Relaxed point defects in Sm3TaO7 (Cmcm)

Each is one defect in a periodic cell, named by the atoms that it adds and removes. Nearby atoms may have rearranged, and its site needn't be the most stable one. Unless it was free, the lattice is the bulk crystal's, which may come from another functional.

Ca in place of one Sm atom (CaO42Sm17Ta6, charge -1), loosely relaxed in r2SCAN:
66
Lattice="3.7747 -5.3569 -7.6086 3.7747 5.3569 -7.6086 7.5495 0 7.6086" pbc="T T T"
Sm 7.62 0.034 -11.414
Sm 5.792 -2.88 -9.523
O 7.539 -1.459 -9.489
O 11.348 0.658 -9.508
O 7.542 1.382 -9.454
Sm 5.526 2.478 -9.511
O 5.221 -1.296 -7.88
O 9.912 -1.291 -7.858
O 6.101 4.003 -7.844
Sm 3.796 -5.327 -7.599
Sm 7.325 -0.045 -7.586
Ta 11.362 0.01 -7.608
O 5.994 -4.098 -7.449
O 5.229 1.3 -7.355
O 10.043 1.42 -7.325
O 3.794 -3.939 -5.698
Ca 5.577 -2.6 -5.702
Sm 9.545 -2.425 -5.717
O 7.51 -1.379 -5.702
O 3.736 -0.62 -5.712
O 11.354 -0.64 -5.707
O 7.567 1.46 -5.713
Sm 5.813 2.89 -5.71
Sm 9.315 2.905 -5.707
O 3.784 3.954 -5.703
O 8.908 -3.974 -4.083
O 5.25 1.299 -4.053
O 10.002 1.412 -4.073
O 6.004 -4.083 -3.954
O 2.29 1.291 -4.044
O 12.864 1.287 -4.012
Ta 7.525 -5.33 -3.812
Ta 3.787 -0.024 -3.816
Sm 7.363 -0.046 -3.816
Ta 11.338 0.011 -3.8
O 2.31 -1.324 -3.573
O 9.872 -1.282 -3.568
O 12.757 -1.35 -3.571
O 6.071 4.022 -3.579
O 8.975 4.06 -3.57
O 5.235 -1.302 -3.531
O 11.321 -3.972 -1.95
Sm 5.787 -2.889 -1.85
Sm 9.306 -2.887 -1.943
O 7.546 -1.467 -1.908
O 3.783 0.665 -1.922
O 11.323 0.673 -1.895
O 7.54 1.379 -1.916
Sm 5.532 2.509 -1.877
Sm 9.56 2.502 -1.938
O 11.332 3.901 -1.928
O 9.846 -1.323 -0.25
O 5.223 -1.28 -0.236
O 9.028 4.017 -0.231
Ta 3.751 0.026 -0.01
Sm 7.679 -0.009 -0.016
Ta 11.31 -0.021 0.005
O 9.124 -4.074 0.191
O 9.823 1.295 0.217
O 5.115 1.404 0.258
Sm 9.622 -2.545 1.896
O 7.598 -1.382 1.888
O 3.743 -0.623 1.899
O 7.525 1.465 1.887
Sm 9.3 2.888 1.902
Sm 7.68 -0.011 3.788

Ca in place of one Sm atom (CaO42Sm17Ta6, charge +1), loosely relaxed in r2SCAN:
66
Lattice="3.7747 -5.3569 -7.6086 3.7747 5.3569 -7.6086 7.5495 0 7.6086" pbc="T T T"
Sm 7.391 -0.178 -11.247
Sm 5.751 -2.905 -9.504
O 11.28 0.661 -9.538
Sm 5.564 2.41 -9.48
O 7.533 -1.513 -9.377
O 7.559 1.352 -9.438
O 5.096 -1.354 -7.936
O 9.902 -1.294 -7.822
O 6.01 4.01 -7.84
Ta 3.792 -0.014 -7.618
Sm 7.86 0.05 -7.561
Ta 11.405 0.003 -7.627
O 5.891 -4.131 -7.437
O 9.932 1.347 -7.391
O 5.096 1.377 -7.319
Ca 5.727 -2.349 -5.892
Sm 9.369 2.908 -5.78
Sm 9.549 -2.491 -5.685
O 7.638 -1.257 -5.723
O 11.37 -0.655 -5.73
O 3.754 -0.601 -5.715
O 7.578 1.559 -5.705
Sm 5.762 2.919 -5.704
O 3.711 4.045 -5.721
O 4.16 -3.7 -5.006
O 5.43 -3.968 -4.232
O 8.389 -3.768 -4.145
O 12.863 1.249 -4.05
O 2.327 1.298 -4.07
O 9.922 1.344 -4.086
O 5.237 1.398 -4.012
Ta 3.852 0.009 -3.831
Sm 7.473 0.018 -3.824
Ta 11.326 -0.008 -3.827
Ta 7.611 5.248 -3.809
O 12.783 -1.36 -3.572
O 9.915 -1.345 -3.557
O 5.357 -1.195 -3.605
O 9.092 4.149 -3.605
O 2.387 -1.335 -3.542
O 6.042 4.133 -3.514
O 11.284 -4.042 -2.018
Sm 5.74 -2.789 -1.991
Sm 9.292 -2.875 -1.92
O 7.554 -1.454 -1.881
O 3.758 0.646 -1.91
O 11.327 0.66 -1.924
O 7.553 1.39 -1.896
Sm 9.586 2.422 -1.942
O 11.354 3.844 -1.945
Sm 5.529 2.462 -1.833
O 5.111 -1.339 -0.285
O 9.003 4.007 -0.323
O 9.815 -1.346 -0.211
Sm 11.392 5.214 -0.159
Sm 7.783 -0.055 -0.013
Ta 3.698 0.022 -0.013
O 9.753 1.28 0.165
O 9.169 -4.118 0.265
O 5.023 1.401 0.288
Sm 9.715 -2.548 1.935
O 7.735 -1.496 1.901
O 3.734 -0.67 1.907
Sm 9.283 2.846 1.868
O 7.498 1.384 1.959
Sm 7.887 -0.084 3.77

Ca in place of one Sm atom (CaO42Sm17Ta6, charge +3), loosely relaxed in r2SCAN:
66
Lattice="3.7747 -5.3569 -7.6086 3.7747 5.3569 -7.6086 7.5495 0 7.6086" pbc="T T T"
Sm 7.341 -0.226 -11.227
Sm 5.594 2.441 -9.58
Sm 5.736 -2.941 -9.49
O 11.329 0.673 -9.525
O 7.519 -1.563 -9.422
O 7.586 1.319 -9.447
O 10.076 -1.383 -7.922
O 5.234 -1.277 -7.948
O 6.153 3.931 -7.878
Ta 11.42 -0.043 -7.619
Sm 7.293 0.053 -7.558
O 5.953 -4.176 -7.409
O 5.213 1.321 -7.372
O 10.111 1.355 -7.247
Ca 5.725 -2.412 -6.071
Sm 9.532 -2.47 -5.792
O 7.584 -1.295 -5.758
O 11.382 -0.695 -5.725
O 3.8 -0.645 -5.731
O 7.553 1.533 -5.716
Sm 5.759 2.902 -5.723
Sm 9.362 2.852 -5.672
O 3.723 4.074 -5.71
O 4.138 -3.463 -4.708
O 8.328 -3.789 -4.232
O 12.822 1.238 -4.13
O 2.337 1.323 -4.086
O 5.269 -2.968 -3.963
O 5.271 1.216 -4.026
O 9.846 1.272 -4.021
Ta 3.716 0.053 -3.881
Sm 7.718 -0.011 -3.839
Ta 11.335 -0.034 -3.833
Ta 7.665 5.241 -3.78
O 2.298 -1.313 -3.629
O 9.859 -1.349 -3.624
O 9.141 4.131 -3.568
O 5.954 4.326 -3.577
O 5.211 -1.507 -3.536
O 12.77 -1.376 -3.541
O 11.282 -4.05 -2.037
O 11.369 3.82 -1.957
Sm 9.297 -2.863 -1.946
O 7.522 -1.461 -1.894
O 3.75 0.533 -1.932
O 11.354 0.65 -1.933
O 7.565 1.389 -1.93
Sm 9.599 2.391 -1.882
Sm 5.548 2.463 -1.901
Sm 5.804 -2.9 -1.598
O 9.915 -1.38 -0.28
O 9.13 4.001 -0.269
Sm 11.268 5.182 -0.202
O 5.288 -1.299 -0.12
Ta 3.724 -0.025 0
Sm 7.494 -0.003 -0.018
Ta 11.295 -0.015 -0.029
O 9.27 -4.149 0.221
O 5.166 1.333 0.17
O 9.814 1.268 0.214
Sm 9.63 -2.51 1.839
Sm 9.266 2.865 1.842
O 7.686 -1.462 1.858
O 3.735 -0.687 1.928
O 7.482 1.412 1.97
Sm 7.795 -0.092 3.747

Ca in place of one Sm atom (CaO42Sm17Ta6, charge +2, atomic moments summing to 0.9 μB), loosely relaxed in r2SCAN:
66
Lattice="3.7747 -5.3569 -7.6086 3.7747 5.3569 -7.6086 7.5495 0 7.6086" pbc="T T T"
Sm 7.312 -0.232 -11.201
Sm 5.751 -2.938 -9.501
O 11.318 0.686 -9.519
O 7.609 1.358 -9.495
Sm 5.585 2.405 -9.478
O 7.511 -1.519 -9.352
O 5.017 -1.382 -7.991
O 9.922 -1.285 -7.83
O 6.063 3.997 -7.832
Ta 11.426 -0.003 -7.612
Sm 7.893 0.085 -7.569
O 5.933 -4.115 -7.393
O 9.968 1.366 -7.368
O 5.118 1.345 -7.314
Ca 5.693 -2.23 -5.96
O 7.632 -1.228 -5.758
Sm 9.358 2.905 -5.75
Sm 9.528 -2.487 -5.687
O 11.375 -0.663 -5.722
O 3.769 -0.64 -5.718
O 7.578 1.558 -5.709
Sm 5.767 2.906 -5.698
O 3.715 4.043 -5.699
O 4.174 -3.858 -5.211
O 5.265 -3.946 -4.422
O 8.253 -3.724 -4.166
O 2.353 1.281 -4.073
O 9.928 1.337 -4.079
O 12.891 1.233 -4.048
O 5.267 1.357 -3.997
Ta 3.85 -0.017 -3.822
Sm 7.451 0.022 -3.827
Ta 11.323 -0.011 -3.819
Ta 7.655 5.246 -3.774
O 9.928 -1.356 -3.565
O 12.787 -1.385 -3.558
O 5.344 -1.281 -3.637
O 9.171 4.184 -3.585
O 2.396 -1.362 -3.549
O 6.019 4.224 -3.513
O 11.281 -4.063 -2.006
Sm 9.314 -2.838 -1.897
Sm 5.776 -2.74 -1.886
O 7.565 -1.414 -1.893
O 3.764 0.61 -1.898
O 11.327 0.673 -1.924
O 7.549 1.415 -1.906
Sm 9.594 2.412 -1.924
O 11.378 3.825 -1.93
Sm 5.531 2.472 -1.833
O 9.036 4.014 -0.311
O 5.201 -1.305 -0.231
O 9.766 -1.327 -0.193
Sm 11.352 5.184 -0.16
Ta 3.709 0.031 0.015
Sm 7.695 -0.019 -0.008
Ta 11.311 -0.007 -0.011
O 9.742 1.286 0.175
O 9.204 -4.121 0.282
O 5.099 1.382 0.262
Sm 9.636 -2.499 1.906
O 7.7 -1.476 1.904
O 3.748 -0.671 1.933
Sm 9.281 2.829 1.873
O 7.477 1.393 1.998
Sm 7.876 -0.091 3.784
